Relaxed point defects in Nb2C (P-31m)

Each is one defect in a periodic cell, named by the atoms that it adds and removes. Nearby atoms may have rearranged, and its site needn't be the most stable one. Unless it was free, the lattice is the bulk crystal's, which may come from another functional.

One interstitial H atom (C18HNb36), relaxed in r2SCAN with the lattice free:
55
Lattice="0 9.4054 0 8.1453 -4.7027 0 0 0 -9.9038" pbc="T T T"
C 2.72 4.7 -9.885
Nb 7.233 -3.116 -8.679
Nb 4.519 -1.591 -8.678
Nb 1.84 -0.002 -8.679
Nb 7.27 -0.002 -8.678
Nb 4.519 1.586 -8.678
Nb 1.802 3.11 -8.678
Nb 7.233 3.112 -8.679
Nb 4.557 4.7 -8.678
Nb 1.802 6.291 -8.678
C 5.438 -3.136 -7.437
C 2.72 -1.567 -7.437
C 2.72 1.562 -7.437
C 0.003 3.131 -7.437
C 5.438 3.131 -7.437
C 0.003 6.27 -7.437
Nb 6.353 -1.591 -6.195
Nb 3.601 -0.002 -6.195
Nb 0.922 1.586 -6.196
Nb 6.353 1.587 -6.195
Nb 3.639 3.11 -6.196
Nb 0.884 4.7 -6.196
Nb 6.317 4.7 -6.196
Nb 3.639 6.291 -6.196
Nb 0.922 7.815 -6.196
C 0.005 -0.002 -4.965
C 5.436 -0.002 -4.96
C 2.72 4.7 -4.989
Nb 7.235 -3.119 -3.726
Nb 4.518 -1.591 -3.732
Nb 1.837 -0.002 -3.726
Nb 7.27 -0.002 -3.732
Nb 4.518 1.587 -3.732
Nb 1.804 3.112 -3.726
Nb 7.235 3.114 -3.726
Nb 4.554 4.7 -3.726
Nb 1.804 6.288 -3.726
C 5.438 -3.136 -2.485
C 2.72 -1.567 -2.485
C 2.72 1.562 -2.485
C 0.003 3.131 -2.485
C 5.438 3.131 -2.485
H 2.72 4.7 -2.485
C 0.003 6.27 -2.485
Nb 6.351 -1.588 -1.244
Nb 3.604 -0.002 -1.244
Nb 0.923 1.587 -1.239
Nb 6.351 1.584 -1.244
Nb 3.637 3.112 -1.244
Nb 0.887 4.7 -1.244
Nb 6.316 4.7 -1.239
Nb 3.637 6.288 -1.244
Nb 0.923 7.814 -1.239
C 0.005 -0.002 -0.01
C 5.436 -0.002 -0.006

One interstitial B atom (BC24Nb48), relaxed in r2SCAN with the lattice free:
73
Lattice="0 0 9.9123 5.4379 9.4187 0 -10.8757 0 0" pbc="T T T"
C -8.16 4.7 0.001
C -2.722 4.712 0.001
C 0.007 9.416 0.001
C -5.437 9.416 0.086
Nb -6.352 1.589 1.233
Nb -0.921 1.593 1.231
Nb -9.072 3.121 1.24
Nb -3.64 3.118 1.233
Nb -6.32 4.702 1.233
Nb -0.883 4.71 1.233
Nb -3.634 6.292 1.24
Nb 1.798 6.294 1.233
Nb -6.359 7.819 1.231
Nb -0.914 7.824 1.233
Nb -3.594 9.416 1.231
Nb 1.832 9.416 1.24
C -8.15 1.57 2.475
C -2.725 1.57 2.475
C -5.437 3.136 2.475
C 0.001 3.144 2.475
C -5.437 6.268 2.475
C 0.001 6.276 2.475
C -2.712 7.842 2.475
C 2.713 7.842 2.475
Nb -9.953 1.593 3.718
Nb -4.523 1.589 3.717
Nb -7.235 3.118 3.717
Nb -1.803 3.121 3.709
Nb -4.554 4.702 3.717
Nb 0.884 4.71 3.717
Nb -7.241 6.292 3.709
Nb -1.797 6.294 3.717
Nb -4.516 7.819 3.718
Nb 0.915 7.824 3.717
Nb -1.83 9.416 3.709
Nb 3.595 9.416 3.718
C -8.153 4.712 4.949
C -2.715 4.7 4.949
C -5.437 9.416 4.864
C -0.006 9.416 4.949
Nb -6.353 1.589 6.191
Nb -0.925 1.599 6.18
Nb -9.07 3.123 6.16
Nb -3.64 3.117 6.191
Nb -6.319 4.703 6.191
Nb -0.881 4.71 6.191
Nb -3.632 6.289 6.16
Nb 1.798 6.295 6.191
Nb -6.363 7.813 6.18
Nb -0.915 7.823 6.191
Nb -3.587 9.416 6.18
Nb 1.829 9.416 6.16
C -8.153 1.569 7.431
C -2.722 1.569 7.431
C -5.437 3.136 7.431
C 0.001 3.141 7.431
C -5.437 6.272 7.431
C 0.001 6.276 7.431
C -2.715 7.844 7.431
C 2.716 7.844 7.431
B -5.437 9.416 7.431
Nb -9.95 1.599 8.681
Nb -4.522 1.589 8.67
Nb -7.235 3.117 8.67
Nb -1.804 3.123 8.702
Nb -4.555 4.703 8.67
Nb 0.883 4.71 8.67
Nb -7.242 6.289 8.702
Nb -1.797 6.295 8.67
Nb -4.512 7.813 8.681
Nb 0.916 7.823 8.671
Nb -1.828 9.416 8.702
Nb 3.588 9.416 8.681

One interstitial N atom (C24NNb48), relaxed in r2SCAN with the lattice free:
73
Lattice="0 0 9.9281 5.4286 9.4027 0 -10.8573 0 0" pbc="T T T"
C -10.84 0.007 0.003
C -5.441 0.007 0.003
C -8.14 4.682 0.003
C -2.712 4.699 0.003
Nb -9.018 -0.001 1.245
Nb -3.591 0.015 1.217
Nb -6.345 1.588 1.245
Nb -0.909 1.589 1.231
Nb -9.058 3.108 1.245
Nb -3.627 3.114 1.24
Nb -6.307 4.693 1.231
Nb -0.881 4.699 1.24
Nb -3.627 6.285 1.24
Nb 1.785 6.28 1.217
Nb -6.329 7.803 1.217
Nb -0.919 7.816 1.231
C 2.717 7.834 2.341
C -8.14 1.565 2.498
C -2.702 1.563 2.484
C -5.424 3.13 2.484
C 0.004 3.135 2.484
C -5.433 6.259 2.484
C 0 6.276 2.484
C -2.715 7.833 2.484
Nb -4.504 1.58 3.722
Nb 0.911 1.587 3.736
Nb -7.219 3.118 3.736
Nb -1.796 3.117 3.724
Nb -4.541 4.698 3.724
Nb 0.886 4.707 3.722
Nb -1.799 6.284 3.724
Nb 3.594 6.297 3.704
Nb -4.517 7.811 3.722
Nb 0.948 7.843 3.704
Nb -1.828 9.393 3.736
Nb 3.609 9.361 3.704
C -2.712 4.699 4.967
C 2.717 4.709 4.967
N 2.717 7.834 4.967
C 0.011 9.396 4.967
C 5.423 9.396 4.967
Nb -6.335 1.587 6.197
Nb -0.919 1.58 6.211
Nb -3.628 3.117 6.209
Nb 1.795 3.118 6.197
Nb -6.31 4.707 6.211
Nb -0.883 4.698 6.209
Nb -3.625 6.284 6.209
Nb 1.84 6.297 6.229
Nb -0.906 7.811 6.211
Nb 4.486 7.843 6.229
Nb -3.596 9.393 6.197
Nb 1.825 9.361 6.229
C -8.14 1.565 7.435
C -2.721 1.563 7.449
C -5.427 3.135 7.449
C 0.001 3.13 7.449
C -5.424 6.276 7.449
C 0.009 6.259 7.449
C -2.709 7.833 7.449
C 2.717 7.834 7.593
Nb -7.262 -0.001 8.688
Nb -1.832 0.015 8.716
Nb -9.936 1.588 8.688
Nb -4.514 1.589 8.702
Nb -7.223 3.108 8.688
Nb -1.796 3.114 8.693
Nb -4.543 4.699 8.693
Nb 0.883 4.693 8.702
Nb -7.208 6.28 8.716
Nb -1.796 6.285 8.693
Nb -4.504 7.816 8.702
Nb 0.905 7.803 8.716

One interstitial He atom (C24HeNb48), relaxed in r2SCAN with the lattice free:
73
Lattice="0.0013 0.0022 9.8864 5.4393 9.4211 0.0028 -10.8812 0.0015 -0.0014" pbc="T T T"
Nb -9.031 0.019 1.222
Nb -3.592 0.017 1.223
Nb -6.351 1.608 1.211
Nb -0.91 1.611 1.223
Nb -3.632 3.135 1.222
Nb 1.81 3.134 1.228
Nb -6.316 4.733 1.223
Nb -0.874 4.726 1.212
Nb -3.631 6.321 1.224
Nb 1.815 6.319 1.224
Nb -0.911 7.845 1.223
Nb 4.535 7.854 1.236
C -8.151 1.585 2.463
C -2.711 1.588 2.463
C -5.428 3.157 2.459
C 0.007 3.156 2.464
C -5.428 6.301 2.469
C 0.007 6.3 2.46
C -2.711 7.869 2.464
C 2.729 7.872 2.47
Nb -7.268 0.02 3.703
Nb -1.83 0.02 3.705
Nb -4.51 1.612 3.703
Nb 0.928 1.607 3.713
Nb -7.23 3.135 3.699
Nb -1.791 3.138 3.704
Nb -4.546 4.726 3.708
Nb 0.888 4.729 3.701
Nb -1.79 6.323 3.704
Nb 3.646 6.315 3.711
Nb -4.51 7.847 3.707
Nb 0.924 7.849 3.71
C -5.434 0.022 4.932
C 0.008 0.013 4.937
C -2.706 4.727 4.933
C 2.724 4.717 4.94
Nb 1.794 3.108 6.144
Nb -6.253 4.703 6.116
Nb 1.758 6.359 6.118
Nb -9.033 0.012 6.166
Nb -3.596 0.021 6.163
Nb -6.352 1.607 6.158
Nb -0.915 1.605 6.168
Nb -3.622 3.133 6.164
Nb -0.874 4.725 6.159
Nb -3.626 6.318 6.164
Nb -0.918 7.852 6.165
Nb 4.533 7.852 6.158
He 2.982 5.166 7.349
C -8.152 1.583 7.405
C -2.711 1.582 7.406
C -5.429 3.151 7.412
C 0.005 3.154 7.407
C -5.438 6.294 7.404
C 0.001 6.296 7.413
C -2.717 7.866 7.407
C 2.728 7.86 7.406
Nb -7.27 0.011 8.647
Nb -4.503 1.602 8.646
Nb -1.798 3.132 8.649
Nb -1.803 6.324 8.647
Nb -1.825 0.022 8.652
Nb 0.93 1.611 8.656
Nb -7.218 3.098 8.675
Nb -4.547 4.724 8.656
Nb 0.85 4.721 8.677
Nb 3.692 6.394 8.725
Nb 0.923 7.846 8.657
Nb -4.51 7.854 8.654
C -5.429 0.013 9.876
C 0.014 0.023 9.885
C -2.716 4.728 9.877
C 2.725 4.72 9.86

One interstitial F atom (C24FNb48), relaxed in r2SCAN with the lattice free:
73
Lattice="0 0 9.9116 5.4381 9.419 0 -10.8761 0 0" pbc="T T T"
C -8.153 4.713 -0.001
C -2.715 4.7 -0.001
C -0.007 9.416 -0.001
C -5.437 9.416 0.061
Nb -6.357 1.593 1.23
Nb -0.921 1.594 1.24
Nb -9.069 3.126 1.224
Nb -3.641 3.112 1.23
Nb -6.314 4.705 1.23
Nb -0.876 4.708 1.23
Nb -3.631 6.287 1.224
Nb 1.797 6.301 1.23
Nb -6.359 7.819 1.24
Nb -0.919 7.82 1.23
Nb -3.594 9.416 1.24
Nb 1.826 9.416 1.224
C -8.148 1.572 2.474
C -2.727 1.572 2.474
C -5.437 3.137 2.474
C 0.001 3.146 2.474
C -5.437 6.266 2.474
C 0.001 6.276 2.474
C -2.71 7.841 2.474
C 2.711 7.841 2.474
Nb -9.954 1.594 3.708
Nb -4.518 1.593 3.719
Nb -7.234 3.112 3.719
Nb -1.806 3.126 3.725
Nb -4.561 4.705 3.719
Nb 0.877 4.708 3.719
Nb -7.244 6.287 3.725
Nb -1.796 6.301 3.719
Nb -4.516 7.819 3.708
Nb 0.92 7.82 3.719
Nb -1.825 9.416 3.725
Nb 3.595 9.416 3.708
C -8.16 4.7 4.95
C -2.722 4.713 4.95
C -5.437 9.416 4.888
C 0.008 9.416 4.95
Nb -0.951 1.645 6.102
Nb -6.389 7.768 6.102
Nb -3.535 9.416 6.102
Nb -6.349 1.59 6.189
Nb -9.074 3.117 6.178
Nb -3.642 3.12 6.189
Nb -6.321 4.699 6.189
Nb -0.883 4.713 6.189
Nb -3.636 6.296 6.178
Nb 1.796 6.292 6.189
Nb -0.911 7.823 6.189
Nb 1.836 9.416 6.178
C -8.17 1.559 7.43
C -2.705 1.559 7.43
C -5.437 3.137 7.43
C 0.001 3.121 7.43
C -5.437 6.292 7.43
C 0.001 6.276 7.43
C -2.732 7.854 7.43
C 2.733 7.854 7.43
F -5.437 9.416 7.43
Nb -4.526 1.59 8.672
Nb -7.233 3.12 8.672
Nb -1.801 3.117 8.683
Nb -4.554 4.699 8.672
Nb 0.884 4.713 8.672
Nb -7.239 6.296 8.683
Nb -1.795 6.292 8.672
Nb 0.912 7.823 8.672
Nb -1.835 9.416 8.683
Nb -9.924 1.645 8.758
Nb -4.486 7.768 8.759
Nb 3.536 9.416 8.759

One interstitial O atom (C24Nb48O), relaxed in r2SCAN with the lattice free:
73
Lattice="0 0 9.936 5.4263 9.3986 0 -10.8525 0 0" pbc="T T T"
Nb -6.329 1.585 1.227
Nb -0.921 1.576 1.237
Nb -3.629 3.118 1.239
Nb 1.794 3.12 1.227
Nb -6.309 4.708 1.237
Nb -0.884 4.692 1.239
Nb -3.619 6.282 1.239
Nb -0.902 7.808 1.237
Nb -3.597 9.387 1.227
Nb 1.816 6.283 1.275
Nb 4.506 7.824 1.275
Nb 1.826 9.383 1.275
C -8.137 1.564 2.463
C -2.72 1.564 2.483
C -5.426 3.136 2.48
C 0 3.126 2.48
C -5.419 6.272 2.483
C 0.008 6.255 2.483
C -2.705 7.83 2.48
C 2.716 7.83 2.598
Nb -7.258 0 3.716
Nb -1.83 0.012 3.749
Nb -9.931 1.586 3.716
Nb -4.514 1.592 3.736
Nb -7.221 3.108 3.716
Nb -1.798 3.111 3.722
Nb -4.54 4.7 3.722
Nb 0.881 4.689 3.736
Nb -7.209 6.278 3.749
Nb -1.793 6.281 3.722
Nb -4.499 7.812 3.736
Nb 0.907 7.802 3.749
C -10.835 0.007 4.963
C -5.439 0.007 4.963
C -8.137 4.68 4.963
C -2.711 4.697 4.963
Nb -9.016 0 6.209
Nb -3.591 0.012 6.176
Nb -6.342 1.586 6.209
Nb -0.907 1.592 6.189
Nb -9.053 3.108 6.209
Nb -3.623 3.111 6.203
Nb -6.302 4.689 6.189
Nb -0.881 4.7 6.203
Nb -3.628 6.281 6.203
Nb 1.787 6.278 6.176
Nb -6.328 7.802 6.176
Nb -0.923 7.812 6.189
C 2.716 7.83 7.327
C -2.701 1.564 7.442
C -5.421 3.126 7.445
C 0.005 3.136 7.445
C -5.429 6.255 7.442
C -0.002 6.272 7.442
C -2.716 7.83 7.445
C -8.137 1.564 7.462
Nb 3.616 6.283 8.65
Nb 0.925 7.824 8.65
Nb 3.606 9.383 8.65
Nb -4.5 1.576 8.688
Nb 0.908 1.585 8.698
Nb -7.215 3.12 8.698
Nb -1.792 3.118 8.686
Nb -4.538 4.691 8.686
Nb 0.887 4.708 8.688
Nb -1.802 6.282 8.686
Nb -4.519 7.808 8.688
Nb -1.824 9.387 8.698
C -2.711 4.697 9.931
C 2.716 4.716 9.931
O 2.716 7.83 9.931
C 0.018 9.387 9.931
C 5.413 9.387 9.931

One interstitial P atom (C24Nb48P), relaxed in r2SCAN with the lattice free:
73
Lattice="-0.0017 -0.003 9.9486 5.4502 9.44 -0.0038 -10.9099 0.0055 0.0019" pbc="T T T"
C -8.155 4.677 0.027
C -2.689 4.683 0.015
C -5.386 9.417 0.022
C 0.022 9.427 0.149
Nb -6.343 1.578 1.248
Nb -9.069 3.099 1.243
Nb -3.602 3.097 1.245
Nb -0.847 4.681 1.238
Nb -3.617 6.278 1.234
Nb 1.842 6.273 1.245
Nb -6.327 7.82 1.248
Nb -0.899 7.806 1.248
Nb -3.574 9.413 1.24
Nb -0.872 1.566 1.259
Nb -6.296 4.687 1.262
Nb 1.885 9.41 1.254
C -2.679 1.547 2.494
C -8.153 1.551 2.489
C -5.41 3.13 2.492
C 0.038 3.115 2.487
C -5.418 6.265 2.487
C 0.038 6.253 2.479
C -2.698 7.826 2.482
C 2.776 7.828 2.485
Nb -9.952 1.57 3.734
Nb -4.493 1.582 3.725
Nb -7.222 3.095 3.733
Nb -1.76 3.099 3.736
Nb -4.528 4.7 3.74
Nb 0.925 4.679 3.714
Nb -7.219 6.276 3.726
Nb -1.766 6.277 3.728
Nb -4.49 7.815 3.712
Nb 0.961 7.809 3.715
Nb -1.821 9.411 3.726
Nb 3.656 9.414 3.725
C 0.014 9.414 4.821
C -5.411 9.43 4.946
C -8.131 4.662 4.952
C -2.683 4.694 4.959
Nb 1.721 6.202 6.076
Nb -6.193 7.747 6.101
Nb -3.641 0.073 6.163
Nb -0.877 1.549 6.236
Nb -6.339 1.553 6.219
Nb -9.073 3.091 6.221
Nb -3.613 3.111 6.186
Nb -6.311 4.673 6.232
Nb -0.87 4.673 6.23
Nb -3.578 6.27 6.23
Nb -0.883 7.854 6.217
Nb -3.569 9.417 6.175
C -8.145 1.545 7.463
C -2.701 1.572 7.464
C -5.421 3.108 7.462
C 0.039 3.113 7.461
C -5.373 6.237 7.461
C 0.004 6.256 7.458
C -2.687 7.844 7.46
P 2.812 7.805 7.459
C 0.014 9.421 7.459
Nb -4.528 1.541 8.705
Nb -9.948 1.575 8.705
Nb -7.225 3.086 8.748
Nb -1.767 3.12 8.692
Nb -4.504 4.667 8.692
Nb 0.936 4.688 8.686
Nb -1.786 6.277 8.736
Nb -4.487 7.832 8.691
Nb -1.799 9.417 8.703
Nb -1.795 0.111 8.846
Nb -7.091 6.193 8.821
Nb 0.832 7.82 8.76

One interstitial Fe atom (C24FeNb48, net moment 1.6 μB), relaxed in r2SCAN with the lattice free:
73
Lattice="0 0 9.9149 5.4573 9.4524 0 -10.9147 0 0" pbc="T T T"
Nb -9.032 0.008 1.212
Nb -6.403 1.621 1.212
Nb -0.94 1.617 1.211
Nb -9.115 3.091 1.212
Nb -3.653 3.145 1.216
Nb -6.31 4.731 1.211
Nb -0.895 4.711 1.216
Nb -3.63 6.317 1.216
Nb -0.928 7.825 1.211
Nb -3.799 0.065 1.335
Nb 1.845 6.125 1.335
Nb -6.225 7.983 1.335
C 2.731 7.875 2.44
C -8.183 1.573 2.479
C -2.721 1.596 2.477
C -0.007 3.13 2.46
C -5.466 3.166 2.46
C -5.437 6.284 2.477
C -0.02 6.292 2.477
C -2.706 7.876 2.46
Nb -7.283 0.003 3.701
Nb -9.993 1.579 3.701
Nb -4.538 1.614 3.716
Nb -7.274 3.138 3.701
Nb -1.806 3.131 3.711
Nb -4.566 4.724 3.711
Nb 0.873 4.71 3.716
Nb -1.807 6.318 3.711
Nb 3.653 6.331 3.693
Nb -4.514 7.848 3.716
Nb 0.933 7.849 3.693
Nb 3.608 9.445 3.693
C -2.726 4.724 4.936
C 2.731 4.736 4.936
C 0.013 9.444 4.936
C 5.449 9.444 4.936
Nb -9.084 0.003 6.171
Nb -6.374 1.579 6.171
Nb -0.914 1.614 6.156
Nb -9.093 3.138 6.171
Nb -3.646 3.131 6.161
Nb -6.325 4.71 6.156
Nb -0.887 4.724 6.161
Nb -3.646 6.318 6.161
Nb 1.81 6.331 6.179
Nb -0.939 7.848 6.156
Nb 4.529 7.849 6.179
Nb 1.854 9.445 6.179
C -8.183 1.573 7.393
C -2.731 1.596 7.395
C -5.445 3.13 7.412
C 0.014 3.166 7.412
C -5.432 6.292 7.395
C -0.015 6.284 7.395
C -2.747 7.876 7.412
C 2.731 7.875 7.432
Nb -1.653 0.065 8.536
Nb -7.297 6.124 8.536
Nb 0.772 7.983 8.536
Nb -7.335 0.008 8.66
Nb -9.964 1.621 8.66
Nb -4.512 1.617 8.661
Nb -7.252 3.091 8.66
Nb -1.799 3.145 8.656
Nb -4.557 4.71 8.656
Nb 0.858 4.731 8.661
Nb -1.823 6.317 8.656
Nb -4.524 7.825 8.661
C -10.851 0.034 9.894
C -5.516 0.034 9.894
C -8.183 4.653 9.894
C -2.726 4.724 9.893
Fe 2.731 7.875 9.893
